Relaxed structures: P4/mbm V3B2(110) on Pnma NdRhO3(001)

2 cells of V3B2(110) on 1 of NdRhO3(001), with [001] along [100]; the film is strained by −3.0% and −3.6% in the plane and +1.8% along its normal. The learned potential PET-MAD placed the film on the substrate, for up to three pairs of terminations. DFT then relaxed up to 6 Å on each side of the interface, with the rest of the substrate held and the rest of the film rigid, and the same atoms of each slab alone.

The interface (24 B, 18 Nd, 54 O, 18 Rh and 36 V atoms), relaxed in r2SCAN+rVV10:
150
Lattice="5.8228 0 0 0 7.7688 0 0 0 50.4" pbc="T T F"
O 1.849 0.172 7.039
O 1.847 3.721 7.039
O 0.108 5.828 7.553
Nd 3.103 1.947 7.796
Nd 2.547 5.83 7.869
Rh 0.152 3.9 8.06
Rh 0.153 7.757 8.059
O 5.562 1.943 8.246
O 4.069 4.226 8.952
O 4.074 7.425 8.953
O 1.174 4.271 9.738
O 1.185 7.366 9.729
O 2.72 1.943 10.081
Nd 5.373 5.827 10.519
Rh 2.927 0.002 10.658
Nd 0.366 1.942 10.705
Rh 2.928 3.882 10.657
O 3.078 5.827 11.241
O 4.708 0.373 11.675
O 4.704 3.51 11.677
O 1.77 0.408 12.392
O 1.77 3.476 12.392
O 0.194 5.827 12.792
Nd 3.357 1.942 13.244
Rh 0 0 13.378
Rh 0 3.884 13.378
Nd 2.465 5.827 13.513
O 5.629 1.942 13.965
O 4.053 4.293 14.364
O 4.053 7.36 14.364
O 1.142 4.293 15.063
O 1.142 7.36 15.063
O 2.717 1.942 15.463
Nd 5.377 5.827 15.915
Rh 2.911 0 16.049
Rh 2.911 3.884 16.049
Nd 0.446 1.942 16.184
O 3.106 5.827 16.636
O 4.681 0.408 17.035
O 4.681 3.476 17.035
O 1.77 0.408 17.734
O 1.77 3.476 17.734
O 0.194 5.827 18.134
Nd 3.357 1.942 18.586
Rh 0 0 18.72
Rh 0 3.884 18.72
Nd 2.465 5.827 18.855
O 5.629 1.942 19.307
O 4.053 4.293 19.706
O 4.053 7.36 19.706
O 1.142 4.293 20.405
O 1.142 7.36 20.405
O 2.717 1.942 20.805
Nd 5.377 5.827 21.257
Rh 2.911 0 21.391
Rh 2.911 3.884 21.391
Nd 0.446 1.942 21.526
O 3.106 5.827 21.978
O 4.681 0.408 22.377
O 4.681 3.476 22.377
O 1.77 0.408 23.076
O 1.77 3.476 23.076
O 0.194 5.827 23.476
Nd 3.357 1.942 23.928
Rh 0 0 24.063
Rh 0 3.884 24.063
Nd 2.465 5.827 24.197
O 5.629 1.942 24.649
O 4.089 4.308 25.045
O 4.085 7.348 25.054
O 1.111 4.271 25.753
O 1.107 7.373 25.757
O 2.644 1.93 26.128
Nd 5.379 5.815 26.617
Rh 2.929 0.061 26.7
Rh 2.936 3.802 26.683
Nd 0.378 1.929 26.938
O 3.105 5.814 27.07
O 4.598 0.346 27.838
O 4.601 3.508 27.82
O 1.795 0.359 28.446
O 1.823 3.448 28.405
Nd 2.474 5.815 29.169
Nd 3.47 1.932 29.3
O 0.275 5.568 29.884
Rh 0.685 0.677 30.303
Rh 0.637 3.398 30.288
O 3.351 4.264 30.877
O 3.362 7.379 30.865
O 4.398 1.95 31.587
V 0.359 5.808 31.692
V 3.333 5.826 31.997
V 1.876 0.033 32.18
V 4.734 0.029 32.203
V 1.884 3.849 32.202
V 4.722 3.847 32.224
V 0.346 1.946 32.77
V 3.271 1.935 33.085
B 1.811 5.827 33.428
B 4.783 5.828 33.436
B 1.784 1.061 34.33
B 1.787 2.818 34.331
V 0.381 4.442 34.321
V 0.38 7.209 34.319
V 3.285 7.216 34.347
B 4.764 1.066 34.352
B 4.762 2.815 34.351
V 3.285 4.435 34.354
B 1.827 5.827 35.245
B 4.748 5.827 35.25
V 0.367 1.941 35.829
V 3.273 1.94 35.823
V 4.74 0.001 36.392
V 1.82 3.883 36.394
V 4.74 3.882 36.392
V 1.82 7.768 36.394
V 0.371 5.826 36.959
V 3.281 5.825 36.969
B 1.824 1.942 37.549
B 4.736 1.942 37.549
V 0.369 0.555 38.444
V 3.281 0.555 38.444
V 0.368 3.328 38.442
V 3.28 3.328 38.442
B 1.823 4.955 38.442
B 4.735 4.955 38.442
B 1.824 6.694 38.443
B 4.735 6.694 38.443
B 1.825 1.942 39.351
B 4.736 1.942 39.351
V 0.368 5.825 39.91
V 3.28 5.825 39.91
V 1.824 3.893 40.489
V 4.736 3.893 40.489
V 1.824 7.757 40.488
V 4.736 7.757 40.488
V 0.369 1.941 41.092
V 3.28 1.941 41.092
B 1.824 5.826 41.599
B 4.735 5.826 41.599
B 1.825 1.088 42.424
B 4.736 1.088 42.424
B 1.825 2.795 42.425
B 4.736 2.795 42.425
V 0.368 4.432 42.62
V 3.28 4.432 42.62
V 0.366 7.222 42.621
V 3.278 7.222 42.621
B 1.825 5.825 43.295
B 4.736 5.825 43.295

The strained slab of P4/mbm V3B2(110) alone (24 B and 36 V atoms), relaxed in r2SCAN+rVV10:
60
Lattice="5.8228 0 0 0 7.7688 0 0 0 25.6" pbc="T T F"
V 0.424 5.815 7.06
V 3.336 5.815 7.06
V 1.88 3.886 7.459
V 4.791 3.886 7.459
V 1.88 7.743 7.459
V 4.791 7.743 7.459
V 0.424 1.931 8.167
V 3.336 1.931 8.167
B 1.88 5.815 8.656
B 4.791 5.815 8.656
B 1.88 1.058 9.543
B 4.791 1.058 9.543
B 1.88 2.804 9.543
B 4.791 2.804 9.543
V 0.424 4.428 9.555
V 3.335 4.428 9.555
V 0.424 7.202 9.556
V 3.336 7.202 9.556
B 1.88 5.815 10.471
B 4.791 5.815 10.471
V 0.424 1.931 11.033
V 3.336 1.931 11.033
V 1.88 3.869 11.601
V 4.791 3.869 11.601
V 1.88 7.761 11.602
V 4.791 7.761 11.602
V 0.424 5.815 12.19
V 3.335 5.815 12.19
B 1.88 1.931 12.762
B 4.791 1.931 12.762
V 0.425 0.545 13.657
V 3.336 0.545 13.657
V 0.424 3.317 13.655
V 3.336 3.317 13.655
B 1.879 4.945 13.655
B 4.79 4.945 13.655
B 1.879 6.684 13.656
B 4.791 6.684 13.656
B 1.88 1.931 14.564
B 4.792 1.931 14.564
V 0.424 5.815 15.123
V 3.335 5.815 15.123
V 1.88 3.883 15.703
V 4.791 3.883 15.703
V 1.88 7.747 15.701
V 4.791 7.747 15.701
V 0.425 1.931 16.305
V 3.336 1.931 16.305
B 1.879 5.815 16.812
B 4.791 5.815 16.812
B 1.88 1.077 17.637
B 4.792 1.077 17.637
B 1.88 2.784 17.639
B 4.792 2.784 17.639
V 0.424 4.422 17.833
V 3.336 4.422 17.833
V 0.422 7.211 17.834
V 3.333 7.211 17.834
B 1.88 5.815 18.509
B 4.792 5.815 18.509
